Relaxed structures from a DFT study of interstitial B at the 90° Shockley partial in Si (Fd-3m)

They can include metastable forms and reference structures, such as a clean host or a free molecule. Learned potentials proposed many of the starting structures, and made any amorphous part.

The defect in the dipole's cell (BSi576, charge +1), relaxed in r2SCAN with forces of up to 0.18 eV/Å left:
577
Lattice="18.8602 -18.9094 0.0129 21.0645 18.9094 -0.0214 0 0 15.3992" pbc="T T T"
Si 19.634 -16.15 0.019
Si 21.823 -15.347 0.019
Si 15.051 -13.019 0.012
Si 21.735 -12.99 0.013
Si 17.276 -12.215 0.014
Si 23.921 -12.159 0.01
Si 10.543 -9.878 0.016
Si 17.255 -9.849 0.011
Si 23.902 -9.817 0.006
Si 19.484 -9.059 0.009
Si 19.522 -6.699 0.01
Si 8.263 -5.883 0.01
Si 15.072 -5.905 0.005
Si 21.752 -5.905 0.006
Si 28.353 -5.935 0.001
Si 34.851 -3.673 0.038
Si 28.418 -3.589 0.001
Si 15.173 -3.538 0.004
Si 21.861 -3.548 0.008
Si 3.686 -2.754 0.02
Si 17.449 -2.764 0.004
Si 24.096 -2.748 0.005
Si 17.742 -0.414 0.014
Si 24.349 -0.398 0.013
Si 36.72 -0.423 0.001
Si 1.084 0.397 0.029
Si 19.98 0.394 0
Si 26.603 0.393 0.007
Si 20.253 2.744 0.008
Si 26.947 2.737 0.015
Si 33.974 2.655 -0.001
Si 7.337 2.791 0.001
Si 13.741 2.889 0.016
Si 22.497 3.548 0.012
Si 36.188 3.524 -0.005
Si 15.951 3.596 0.006
Si 29.331 5.844 0.033
Si 16.015 5.93 0.005
Si 22.611 5.905 0.006
Si 31.588 6.624 0.007
Si 18.225 6.7 0.002
Si 24.852 6.689 0.012
Si 18.253 9.045 0.003
Si 24.889 9.054 0.004
Si 13.853 9.816 0.018
Si 20.458 9.845 -0.002
Si 27.124 9.836 0.012
Si 13.837 12.149 0.043
Si 20.43 12.199 -0.003
Si 27.105 12.21 0
Si 16.04 12.908 0.012
Si 22.636 12.996 -0.005
Si 22.545 15.354 -0.005
Si 18.13 16.126 0.004
Si 3.35 -0.396 0.08
Si 7.631 0.428 0.073
Si 29.255 3.453 0.063
Si 13.349 0.606 0.265
Si 11.135 0.613 1.256
B 31.515 -0.254 1.412
Si 11.725 -3.429 1.806
Si 10.573 2.864 1.759
Si 16.312 -16.148 1.938
Si 18.515 -15.345 1.942
Si 18.417 -12.989 1.937
Si 25.023 -12.955 1.921
Si 13.895 -12.261 1.939
Si 20.626 -12.198 1.935
Si 13.892 -9.868 1.929
Si 20.598 -9.842 1.931
Si 27.191 -9.812 1.901
Si 16.133 -9.068 1.938
Si 29.41 -9.085 1.916
Si 9.43 -9.044 1.942
Si 22.808 -9.042 1.932
Si 29.411 -6.76 1.92
Si 16.17 -6.692 1.94
Si 22.843 -6.691 1.929
Si 9.438 -6.638 1.929
Si 18.418 -5.913 1.937
Si 25.06 -5.909 1.919
Si 11.691 -5.829 1.869
Si 18.525 -3.551 1.941
Si 25.163 -3.557 1.921
Si 4.84 -3.529 1.948
Si 33.76 -2.862 1.948
Si 20.776 -2.756 1.933
Si 27.387 -2.794 1.935
Si 14.064 -2.707 1.909
Si 33.43 -0.525 1.892
Si 21.012 -0.402 1.942
Si 27.691 -0.449 1.894
Si 23.258 0.406 1.924
Si 37.741 0.408 1.928
Si 16.963 2.745 1.935
Si 4.072 2.764 1.934
Si 23.589 2.752 1.939
Si 32.744 3.371 1.932
Si 19.187 3.539 1.936
Si 6.224 3.611 1.904
Si 12.708 3.725 1.919
Si 32.723 5.789 1.922
Si 19.295 5.894 1.929
Si 25.967 5.893 1.939
Si 12.732 6.032 1.926
Si 14.948 6.727 1.928
Si 21.516 6.697 1.93
Si 8.342 6.773 1.858
Si 28.261 9.042 1.939
Si 14.958 9.053 1.934
Si 21.557 9.056 1.926
Si 17.161 9.824 1.932
Si 23.779 9.852 1.926
Si 17.138 12.161 1.938
Si 23.76 12.216 1.924
Si 19.322 12.982 1.924
Si 25.982 13.015 1.924
Si 19.235 15.333 1.925
Si 21.415 16.145 1.92
Si 21.102 18.503 1.931
Si 31.589 -5.946 1.972
Si 31.57 -3.594 2.018
Si 7.063 -2.704 1.956
Si 14.531 -0.379 2.011
Si 4.479 0.418 2.002
Si 16.751 0.392 1.963
Si 30.406 2.623 1.994
Si 25.87 3.525 1.956
Si 28.231 6.648 1.965
Si 6.792 -0.338 2.108
Si 29.913 0.283 2.403
Si 11.233 -0.344 3.465
Si 9.463 3.683 3.693
Si 26.091 -9.069 3.834
Si 12.778 -9.035 3.846
Si 26.099 -6.741 3.846
Si 12.797 -6.635 3.825
Si 28.313 -6.037 3.844
Si 21.864 -3.549 3.85
Si 24.093 -2.757 3.843
Si 10.665 -2.651 3.754
Si 24.331 -0.404 3.828
Si 36.684 -0.41 3.838
Si 26.569 0.355 3.788
Si 34.439 0.377 3.802
Si 34.011 2.719 3.847
Si 13.68 2.778 3.826
Si 36.226 3.547 3.842
Si 15.992 5.891 3.85
Si 9.447 6.009 3.76
Si 11.64 6.773 3.845
Si 18.245 9.022 3.85
Si 11.64 9.094 3.847
Si 24.906 9.075 3.85
Si 13.855 9.828 3.848
Si 20.448 9.835 3.85
Si 20.425 12.19 3.847
Si 27.148 12.264 3.845
Si 22.628 12.99 3.846
Si 22.534 15.346 3.844
Si 18.134 16.141 3.846
Si 19.64 -16.143 3.871
Si 21.827 -15.341 3.871
Si 15.073 -13.001 3.86
Si 21.73 -12.991 3.862
Si 17.294 -12.208 3.863
Si 23.924 -12.194 3.856
Si 10.549 -9.873 3.86
Si 23.891 -9.851 3.853
Si 17.267 -9.845 3.859
Si 19.493 -9.059 3.858
Si 19.53 -6.7 3.856
Si 15.06 -5.876 3.864
Si 21.755 -5.904 3.854
Si 8.327 -5.801 3.863
Si 28.339 -3.73 3.856
Si 34.841 -3.614 3.876
Si 15.134 -3.499 3.871
Si 8.315 -3.386 3.855
Si 3.666 -2.759 3.865
Si 17.429 -2.751 3.869
Si 3.34 -0.4 3.875
Si 17.714 -0.401 3.933
Si 1.11 0.409 3.859
Si 13.431 0.42 3.903
Si 19.977 0.394 3.895
Si 20.258 2.744 3.862
Si 26.992 2.694 3.874
Si 7.288 2.894 3.857
Si 29.333 3.409 3.948
Si 15.898 3.541 3.854
Si 22.501 3.549 3.86
Si 29.358 5.818 3.896
Si 22.618 5.912 3.854
Si 31.609 6.631 3.851
Si 18.207 6.675 3.852
Si 24.86 6.703 3.855
Si 27.145 9.875 3.851
Si 13.842 12.158 3.856
Si 16.032 12.951 3.853
Si 30.464 -2.847 3.99
Si 7.697 0.604 4.127
Si 29.885 -0.619 4.593
Si 9.903 0.606 5.124
Si 27.694 -0.611 5.585
Si 10.439 2.851 5.627
Si 11.715 -3.437 5.74
Si 33.488 -0.433 5.737
Si 8.353 6.747 5.712
Si 16.306 -16.149 5.799
Si 18.511 -15.352 5.8
Si 18.414 -12.994 5.794
Si 25.017 -12.944 5.796
Si 13.945 -12.203 5.786
Si 20.622 -12.206 5.791
Si 20.589 -9.851 5.787
Si 13.919 -9.828 5.772
Si 27.194 -9.829 5.755
Si 22.798 -9.06 5.779
Si 29.401 -9.069 5.784
Si 9.431 -9.047 5.786
Si 16.155 -9.048 5.783
Si 16.188 -6.682 5.779
Si 22.822 -6.714 5.781
Si 29.406 -6.747 5.788
Si 9.438 -6.645 5.784
Si 31.615 -6.017 5.802
Si 18.435 -5.907 5.782
Si 25.032 -5.944 5.772
Si 11.686 -5.834 5.763
Si 31.602 -3.697 5.831
Si 25.093 -3.609 5.778
Si 4.823 -3.541 5.782
Si 18.546 -3.55 5.782
Si 27.299 -2.897 5.762
Si 20.799 -2.753 5.78
Si 33.727 -2.803 5.775
Si 7.034 -2.704 5.773
Si 14.024 -2.701 5.82
Si 21.083 -0.404 5.796
Si 4.309 0.41 5.836
Si 23.328 0.403 5.775
Si 37.756 0.408 5.76
Si 16.947 2.739 5.783
Si 4.069 2.774 5.788
Si 23.599 2.755 5.78
Si 19.177 3.532 5.78
Si 25.872 3.529 5.774
Si 32.868 3.522 5.791
Si 6.229 3.63 5.802
Si 12.653 3.582 5.752
Si 12.699 5.928 5.757
Si 19.291 5.888 5.776
Si 25.969 5.898 5.775
Si 32.788 5.891 5.776
Si 14.914 6.686 5.767
Si 21.513 6.692 5.775
Si 28.224 6.673 5.785
Si 14.94 9.025 5.765
Si 21.555 9.052 5.773
Si 28.257 9.059 5.774
Si 17.149 9.806 5.767
Si 23.776 9.847 5.772
Si 17.134 12.148 5.761
Si 23.754 12.209 5.769
Si 19.318 12.981 5.769
Si 25.973 13.007 5.767
Si 19.239 15.337 5.767
Si 21.422 16.148 5.771
Si 21.14 18.513 5.773
Si 6.521 -0.372 5.891
Si 16.585 0.398 5.854
Si 30.646 2.693 5.862
Si 14.264 -0.34 5.951
Si 31.311 0.394 6.081
Si 9.812 -0.375 7.31
Si 10.414 -2.682 7.597
Si 26.772 0.349 7.584
Si 9.46 3.674 7.587
Si 9.437 5.997 7.639
Si 19.631 -16.15 7.733
Si 21.821 -15.348 7.727
Si 15.069 -12.998 7.719
Si 21.732 -12.991 7.718
Si 17.29 -12.204 7.721
Si 23.919 -12.163 7.714
Si 10.551 -9.859 7.715
Si 17.264 -9.839 7.715
Si 23.898 -9.82 7.708
Si 12.788 -9.052 7.699
Si 19.49 -9.054 7.713
Si 26.107 -9.041 7.682
Si 12.82 -6.667 7.676
Si 19.527 -6.693 7.714
Si 26.132 -6.701 7.695
Si 8.264 -5.882 7.709
Si 15.078 -5.899 7.707
Si 21.756 -5.902 7.71
Si 28.347 -5.942 7.711
Si 34.842 -3.652 7.663
Si 28.398 -3.599 7.707
Si 8.19 -3.508 7.7
Si 15.178 -3.533 7.706
Si 21.866 -3.543 7.714
Si 3.687 -2.752 7.726
Si 17.455 -2.76 7.707
Si 24.102 -2.748 7.705
Si 17.751 -0.412 7.716
Si 24.454 -0.405 7.666
Si 36.735 -0.416 7.687
Si 19.994 0.393 7.702
Si 34.526 0.368 7.662
Si 20.255 2.743 7.704
Si 27.016 2.712 7.668
Si 34.014 2.705 7.721
Si 7.334 2.791 7.703
Si 13.738 2.888 7.713
Si 22.498 3.547 7.699
Si 29.321 3.468 7.699
Si 36.223 3.546 7.715
Si 15.947 3.596 7.701
Si 16.013 5.93 7.694
Si 22.61 5.905 7.699
Si 29.354 5.858 7.695
Si 11.641 6.739 7.679
Si 18.224 6.699 7.698
Si 24.85 6.691 7.695
Si 31.608 6.651 7.696
Si 18.254 9.042 7.693
Si 11.642 9.063 7.684
Si 24.889 9.056 7.696
Si 13.86 9.791 7.694
Si 20.457 9.847 7.696
Si 27.122 9.847 7.696
Si 13.853 12.114 7.699
Si 20.43 12.201 7.694
Si 27.103 12.218 7.693
Si 16.038 12.922 7.676
Si 22.636 12.999 7.697
Si 22.546 15.357 7.698
Si 18.128 16.129 7.684
Si 30.616 -2.891 7.783
Si 3.346 -0.396 7.804
Si 1.077 0.398 7.77
Si 7.628 0.428 7.776
Si 13.346 0.606 7.964
Si 31.197 -0.644 8.174
Si 11.133 0.612 8.956
Si 33.309 -0.649 9.378
Si 11.726 -3.426 9.506
Si 10.573 2.862 9.458
Si 18.41 -12.997 9.646
Si 25.021 -12.958 9.624
Si 13.891 -12.259 9.641
Si 20.621 -12.202 9.642
Si 13.892 -9.866 9.632
Si 20.597 -9.845 9.636
Si 27.186 -9.82 9.605
Si 16.133 -9.067 9.642
Si 29.401 -9.095 9.624
Si 9.431 -9.038 9.641
Si 22.807 -9.041 9.635
Si 29.403 -6.772 9.628
Si 16.172 -6.69 9.643
Si 22.845 -6.69 9.634
Si 9.439 -6.635 9.63
Si 18.421 -5.91 9.64
Si 25.064 -5.903 9.623
Si 11.692 -5.825 9.57
Si 25.163 -3.551 9.631
Si 18.53 -3.547 9.644
Si 33.784 -2.931 9.603
Si 20.784 -2.751 9.636
Si 27.389 -2.776 9.637
Si 14.064 -2.705 9.609
Si 21.058 -0.4 9.628
Si 27.641 -0.428 9.628
Si 23.331 0.4 9.589
Si 4.072 2.762 9.64
Si 16.964 2.751 9.633
Si 23.601 2.752 9.614
Si 32.726 3.388 9.629
Si 19.189 3.542 9.632
Si 25.877 3.522 9.594
Si 6.224 3.608 9.608
Si 12.707 3.722 9.618
Si 32.716 5.804 9.622
Si 19.295 5.897 9.626
Si 25.97 5.895 9.61
Si 12.732 6.028 9.624
Si 14.951 6.716 9.622
Si 21.517 6.697 9.625
Si 28.223 6.677 9.618
Si 8.339 6.767 9.561
Si 14.964 9.037 9.619
Si 21.556 9.056 9.624
Si 28.256 9.062 9.617
Si 17.162 9.821 9.617
Si 23.779 9.849 9.622
Si 17.137 12.157 9.608
Si 23.759 12.213 9.623
Si 19.318 12.981 9.619
Si 25.982 13.011 9.625
Si 19.226 15.333 9.612
Si 21.406 16.143 9.622
Si 16.296 -16.162 9.663
Si 18.503 -15.354 9.658
Si 31.622 -6.094 9.656
Si 31.643 -3.792 9.66
Si 4.838 -3.533 9.652
Si 7.063 -2.706 9.659
Si 14.533 -0.377 9.708
Si 4.482 0.416 9.714
Si 16.752 0.397 9.66
Si 29.873 0.392 9.714
Si 37.649 0.384 9.674
Si 30.372 2.712 9.677
Si 21.047 18.495 9.661
Si 6.794 -0.34 9.813
Si 11.236 -0.345 11.164
Si 9.465 3.678 11.394
Si 12.773 -9.038 11.548
Si 26.105 -9.045 11.537
Si 26.126 -6.705 11.549
Si 12.795 -6.637 11.526
Si 34.863 -3.679 11.542
Si 10.665 -2.651 11.454
Si 36.471 -0.457 11.544
Si 24.341 -0.388 11.542
Si 34.051 0.247 11.508
Si 26.574 0.421 11.525
Si 13.683 2.778 11.526
Si 22.511 3.546 11.545
Si 22.621 5.909 11.547
Si 9.446 6.001 11.46
Si 24.865 6.695 11.542
Si 11.64 6.76 11.545
Si 18.241 9.029 11.548
Si 11.639 9.077 11.547
Si 24.907 9.069 11.543
Si 20.447 9.834 11.549
Si 27.146 9.867 11.549
Si 20.419 12.189 11.546
Si 27.148 12.258 11.545
Si 16.042 12.901 11.54
Si 22.624 12.984 11.546
Si 22.524 15.339 11.545
Si 18.126 16.127 11.54
Si 19.641 -16.147 11.576
Si 21.828 -15.339 11.574
Si 15.03 -13.048 11.566
Si 21.734 -12.987 11.564
Si 17.262 -12.236 11.568
Si 23.928 -12.184 11.558
Si 10.545 -9.873 11.564
Si 17.252 -9.866 11.562
Si 23.902 -9.836 11.555
Si 19.482 -9.069 11.56
Si 19.527 -6.707 11.558
Si 28.345 -5.968 11.554
Si 15.057 -5.876 11.565
Si 21.755 -5.902 11.556
Si 8.326 -5.804 11.564
Si 28.395 -3.628 11.561
Si 15.133 -3.499 11.571
Si 21.87 -3.546 11.556
Si 8.316 -3.389 11.555
Si 30.64 -2.948 11.595
Si 3.659 -2.765 11.567
Si 17.428 -2.748 11.568
Si 24.103 -2.742 11.551
Si 30.61 -0.629 11.627
Si 3.329 -0.407 11.578
Si 17.723 -0.398 11.623
Si 1.092 0.403 11.563
Si 13.433 0.421 11.601
Si 19.992 0.395 11.577
Si 33.905 2.637 11.557
Si 20.265 2.746 11.555
Si 26.939 2.76 11.553
Si 7.292 2.89 11.558
Si 15.9 3.546 11.555
Si 29.231 3.53 11.579
Si 36.152 3.486 11.553
Si 15.993 5.897 11.554
Si 29.32 5.895 11.562
Si 31.591 6.631 11.55
Si 18.207 6.68 11.551
Si 13.867 9.769 11.551
Si 13.868 12.079 11.557
Si 7.707 0.602 11.826
Si 9.91 0.605 12.825
Si 10.444 2.849 13.327
Si 11.715 -3.439 13.439
Si 37.662 0.377 13.425
Si 8.352 6.741 13.41
Si 16.282 -16.171 13.489
Si 18.493 -15.363 13.495
Si 18.405 -13.003 13.491
Si 25.019 -12.947 13.494
Si 13.881 -12.268 13.486
Si 20.618 -12.206 13.488
Si 13.887 -9.874 13.47
Si 20.594 -9.848 13.485
Si 27.192 -9.837 13.453
Si 9.427 -9.05 13.49
Si 16.13 -9.076 13.482
Si 29.396 -9.083 13.479
Si 22.806 -9.045 13.478
Si 29.4 -6.764 13.484
Si 16.174 -6.702 13.478
Si 22.842 -6.692 13.48
Si 9.436 -6.648 13.486
Si 31.622 -6.103 13.489
Si 18.423 -5.919 13.48
Si 25.059 -5.899 13.472
Si 11.684 -5.836 13.463
Si 31.662 -3.806 13.511
Si 18.537 -3.558 13.479
Si 4.823 -3.549 13.481
Si 25.154 -3.548 13.477
Si 33.803 -2.954 13.488
Si 20.791 -2.755 13.479
Si 27.38 -2.776 13.477
Si 7.033 -2.708 13.471
Si 14.023 -2.701 13.518
Si 21.066 -0.404 13.491
Si 27.584 -0.425 13.45
Si 4.32 0.408 13.523
Si 16.589 0.4 13.547
Si 23.304 0.409 13.481
Si 29.806 0.402 13.503
Si 16.951 2.742 13.483
Si 30.347 2.709 13.497
Si 4.075 2.772 13.484
Si 23.582 2.76 13.483
Si 32.711 3.37 13.491
Si 19.184 3.534 13.477
Si 25.846 3.547 13.487
Si 6.231 3.628 13.5
Si 12.657 3.579 13.453
Si 32.705 5.79 13.479
Si 12.702 5.924 13.458
Si 19.293 5.892 13.476
Si 25.957 5.91 13.481
Si 14.916 6.685 13.48
Si 21.518 6.689 13.474
Si 28.214 6.674 13.501
Si 14.941 9.023 13.491
Si 21.556 9.048 13.472
Si 28.252 9.057 13.484
Si 17.148 9.804 13.476
Si 23.779 9.838 13.472
Si 17.13 12.145 13.477
Si 23.754 12.201 13.468
Si 19.313 12.977 13.472
Si 25.974 12.997 13.469
Si 19.225 15.331 13.473
Si 21.408 16.143 13.47
Si 21.085 18.501 13.452
Si 33.311 -0.679 13.616
Si 6.529 -0.375 13.584
Si 14.266 -0.339 13.648
Si 31.273 -0.651 14.904
Si 9.815 -0.376 15.01
Si 10.414 -2.683 15.296
Si 9.462 3.675 15.286
Si 9.439 5.998 15.338
Si 12.779 -9.065 15.397
Si 26.109 -9.035 15.377
Si 12.815 -6.677 15.373
Si 26.139 -6.694 15.391
Si 8.19 -3.51 15.399
Si 30.637 -2.885 15.387
Si 34.496 0.323 15.384
Si 11.644 6.738 15.377
Si 11.644 9.061 15.382
